Relaxed crystal structures

PtAlCrSe4 (P-4m2), relaxed in r2SCAN+rVV10:
{"group": "P-4m2", "cell": {"a": 3.825, "c": 10.84}, "sites": [["Pt", "1a", 0, 0, 0], ["Al", "1c", 0.5, 0.5, 0.5], ["Cr", "1b", 0.5, 0.5, 0], ["Se", "2g", 0, 0.5, 0.1458], ["Se", "2g", 0, 0.5, 0.6349]]}

PtAlCrSe4 (Imma), relaxed in r2SCAN+rVV10:
{"group": "Imma", "cell": {"a": 7.169, "b": 7.149, "c": 11.762}, "sites": [["Pt", "4a", 0, 0, 0], ["Cr", "4d", 0.25, 0.25, 0.75], ["Al", "4e", 0, 0.25, 0.405], ["Se", "8h", 0, 1.0004, 0.2688], ["Se", "8i", 0.2253, 0.25, 0.9667]]}

PtAlCrSe4 (P-3m1), relaxed in r2SCAN+rVV10:
{"group": "P-3m1", "cell": {"a": 3.743, "c": 25.008}, "sites": [["Pt", "2d", "1/3", "2/3", 0.0321], ["Se", "2c", 0, 0, 0.077], ["Se", "2d", "2/3", "1/3", 0.1877], ["Cr", "2d", "1/3", "2/3", 0.2394], ["Se", "2c", 0, 0, 0.2963], ["Al", "2c", 0, 0, 0.3884], ["Se", "2d", "1/3", "2/3", 0.4331]]}

PtAlCrSe4 (P2/m), relaxed in r2SCAN+rVV10:
{"group": "P2/m", "cell": {"a": 6.229, "b": 3.774, "c": 26.121, "beta": 93.56}, "sites": [["Pt", "2m", 0.3372, 0, 0.031], ["Pt", "2n", 0.8397, 0.5, 0.0322], ["Se", "2m", 0.011, 0, 0.0769], ["Se", "2n", 0.5066, 0.5, 0.0753], ["Se", "2m", 0.6939, 0, 0.181], ["Se", "2n", 0.2431, 0.5, 0.2083], ["Al", "2n", 0.872, 0.5, 0.2208], ["Cr", "2m", 0.4424, 0, 0.2562], ["Se", "2n", 0.6804, 0.5, 0.2984], ["Se", "2m", 0.1876, 0, 0.3312], ["Cr", "2n", 0.9709, 0.5, 0.3735], ["Al", "2m", 0.4138, 0, 0.4098], ["Se", "2m", 0.793, 0, 0.4198], ["Se", "2n", 0.2579, 0.5, 0.4502]]}

PtAlCrSe4 (P3m1), relaxed in r2SCAN+rVV10:
{"group": "P3m1", "cell": {"a": 3.73, "c": 36.767}, "sites": [["Se", "1a", 0, 0, 0], ["Pt", "1b", "1/3", "2/3", 0.0357], ["Al", "1c", "2/3", "1/3", 0.0724], ["Pt", "1b", "1/3", "2/3", 0.1093], ["Se", "1a", 0, 0, 0.1456], ["Se", "1c", "2/3", "1/3", 0.2123], ["Cr", "1b", "1/3", "2/3", 0.2488], ["Se", "1a", 0, 0, 0.2847], ["Se", "1c", "2/3", "1/3", 0.3538], ["Pt", "1b", "1/3", "2/3", 0.3889], ["Se", "1a", 0, 0, 0.4242], ["Se", "1c", "2/3", "1/3", 0.5018], ["Cr", "1b", "1/3", "2/3", 0.537], ["Se", "1a", 0, 0, 0.5759], ["Al", "1a", 0, 0, 0.6386], ["Se", "1b", "1/3", "2/3", 0.6691], ["Se", "1c", "2/3", "1/3", 0.7604], ["Al", "1a", 0, 0, 0.7909], ["Se", "1a", 0, 0, 0.8534], ["Cr", "1b", "1/3", "2/3", 0.8921], ["Se", "1c", "2/3", "1/3", 0.9275]]}

PtAlCrSe4 (P21/m), relaxed in r2SCAN+rVV10:
{"group": "P2_1/m", "cell": {"a": 6.509, "b": 7.485, "c": 7.954, "beta": 124.03}, "sites": [["Cr", "2a", 0, 0, 0], ["Se", "4f", 0.9097, 0.9897, 0.2691], ["Al", "2e", 0.6258, 0.25, 0.1296], ["Se", "2e", 0.6737, 0.25, 0.8485], ["Se", "2e", 0.3133, 0.25, 0.1909], ["Pt", "2e", 1.0259, 0.25, 0.4971]]}

PtSe (P42/mmc), no spin, relaxed in r2SCAN+rVV10:
{"group": "P4_2/mmc", "cell": {"a": 3.642, "c": 6.439}, "sites": [["Pt", "2c", 0, 0.5, 0], ["Se", "2e", 0, 0, 0.25]]}

PtAlCrSe4 (P2/m), relaxed in r2SCAN+rVV10:
{"group": "P2/m", "cell": {"a": 6.224, "b": 3.771, "c": 52.168, "beta": 94.21}, "sites": [["Se", "2m", 0.3486, 0, 0.0249], ["Se", "2n", 0.8501, 0.5, 0.025], ["Pt", "2m", 0.023, 0, 0.0478], ["Pt", "2n", 0.5218, 0.5, 0.0475], ["Pt", "2m", 0.7008, 0, 0.079], ["Pt", "2n", 0.2028, 0.5, 0.0793], ["Se", "2m", 0.3763, 0, 0.1018], ["Se", "2n", 0.8728, 0.5, 0.1009], ["Se", "2m", 0.0641, 0, 0.1544], ["Se", "2n", 0.6151, 0.5, 0.1681], ["Al", "2n", 0.2443, 0.5, 0.1743], ["Cr", "2m", 0.8169, 0, 0.1921], ["Se", "2n", 0.057, 0.5, 0.2132], ["Se", "2m", 0.5657, 0, 0.2297], ["Cr", "2n", 0.351, 0.5, 0.2509], ["Al", "2m", 0.7955, 0, 0.2691], ["Se", "2m", 0.1753, 0, 0.2741], ["Se", "2n", 0.6414, 0.5, 0.2894], ["Se", "2n", 0.1297, 0.5, 0.3392], ["Se", "2m", 0.5953, 0, 0.3546], ["Al", "2m", 0.9751, 0, 0.3594], ["Cr", "2n", 0.4196, 0.5, 0.3778], ["Se", "2m", 0.2045, 0, 0.3988], ["Se", "2n", 0.7148, 0.5, 0.4155], ["Cr", "2m", 0.9557, 0, 0.4365], ["Al", "2n", 0.5338, 0.5, 0.4549], ["Se", "2n", 0.16, 0.5, 0.4597], ["Se", "2m", 0.7134, 0, 0.4751]]}

PtAlCrSe4 (P3m1), relaxed in r2SCAN+rVV10:
{"group": "P3m1", "cell": {"a": 3.731, "c": 49.885}, "sites": [["Se", "1a", 0, 0, 0], ["Pt", "1b", "1/3", "2/3", 0.0219], ["Pt", "1c", "2/3", "1/3", 0.0557], ["Al", "1a", 0, 0, 0.0795], ["Se", "1a", 0, 0, 0.1279], ["Cr", "1b", "1/3", "2/3", 0.1552], ["Se", "1c", "2/3", "1/3", 0.1813], ["Se", "1a", 0, 0, 0.2327], ["Pt", "1b", "1/3", "2/3", 0.2587], ["Se", "1c", "2/3", "1/3", 0.2845], ["Se", "1a", 0, 0, 0.3355], ["Pt", "1b", "1/3", "2/3", 0.3613], ["Se", "1c", "2/3", "1/3", 0.3874], ["Se", "1a", 0, 0, 0.4436], ["Cr", "1b", "1/3", "2/3", 0.4697], ["Se", "1c", "2/3", "1/3", 0.4979], ["Al", "1c", "2/3", "1/3", 0.5444], ["Se", "1a", 0, 0, 0.5663], ["Se", "1b", "1/3", "2/3", 0.6304], ["Cr", "1a", 0, 0, 0.6565], ["Se", "1c", "2/3", "1/3", 0.6851], ["Al", "1c", "2/3", "1/3", 0.7313], ["Se", "1b", "1/3", "2/3", 0.7538], ["Se", "1c", "2/3", "1/3", 0.8207], ["Al", "1a", 0, 0, 0.8431], ["Se", "1a", 0, 0, 0.8892], ["Cr", "1b", "1/3", "2/3", 0.9177], ["Se", "1c", "2/3", "1/3", 0.9438]]}

PtAlCrSe4 (C2/m), relaxed in r2SCAN+rVV10:
{"group": "C2/m", "cell": {"a": 6.858, "b": 3.739, "c": 23.614, "beta": 94.57}, "sites": [["Pt", "4i", 0.0679, 0, 0.3743], ["Al", "4i", 0.3382, 0, 0.1572], ["Cr", "2a", 0, 0, 0], ["Cr", "2c", 0, 0, 0.5], ["Se", "4i", 0.3221, 0, 0.7994], ["Se", "4i", 0.3272, 0, 0.5571], ["Se", "4i", 0.334, 0, 0.0578], ["Se", "4i", 0.3893, 0, 0.3255]]}

PtAlCrSe4 (P21/m), relaxed in r2SCAN+rVV10:
{"group": "P2_1/m", "cell": {"a": 13.247, "b": 3.697, "c": 19.757, "beta": 109.28}, "sites": [["Pt", "2e", 0.0096, 0.25, 0.3598], ["Pt", "2e", 0.2828, 0.25, 0.7036], ["Pt", "2e", 0.7545, 0.25, 0.4834], ["Al", "2e", 0.188, 0.25, 0.3558], ["Al", "2e", 0.438, 0.25, 0.6675], ["Al", "2e", 0.9453, 0.25, 0.8022], ["Cr", "2e", 0.3599, 0.25, 0.9857], ["Cr", "2e", 0.4484, 0.25, 0.1548], ["Cr", "2e", 0.8656, 0.25, 0.0011], ["Se", "2e", 0.0088, 0.25, 0.9303], ["Se", "2e", 0.0625, 0.25, 0.7313], ["Se", "2e", 0.1763, 0.25, 0.229], ["Se", "2e", 0.2511, 0.25, 0.0692], ["Se", "2e", 0.5141, 0.25, 0.9297], ["Se", "2e", 0.5598, 0.25, 0.4099], ["Se", "2e", 0.5935, 0.25, 0.7728], ["Se", "2e", 0.6452, 0.25, 0.2128], ["Se", "2e", 0.6987, 0.25, 0.5915], ["Se", "2e", 0.7563, 0.25, 0.0821], ["Se", "2e", 0.8067, 0.25, 0.3767], ["Se", "2e", 0.9431, 0.25, 0.5522]]}

Pt3Al2Se6 (Pnnm), no spin, relaxed in r2SCAN+rVV10:
{"group": "Pnnm", "cell": {"a": 6.902, "b": 18.937, "c": 3.713}, "sites": [["Pt", "2a", 0, 0, 0], ["Pt", "4g", 0.399, 0.687, 0], ["Al", "4g", 0.7238, 0.6417, 0], ["Se", "4g", 0.3051, 0.9325, 0], ["Se", "4g", 0.8033, 0.8929, 0], ["Se", "4g", 0.9861, 0.7306, 0]]}

Al2Se3 (Cc), no spin, relaxed in r2SCAN+rVV10:
{"group": "Cc", "cell": {"a": 11.696, "b": 6.715, "c": 7.362, "beta": 121.07}, "sites": [["Al", "4a", 0, 0.0674, 0], ["Al", "4a", 0.3413, 0.0967, 0.0114], ["Se", "4a", 0.1376, 0.0941, 0.3859], ["Se", "4a", 0.4742, 0.0823, 0.3962], ["Se", "4a", 0.7949, 0.0849, 0.3726]]}
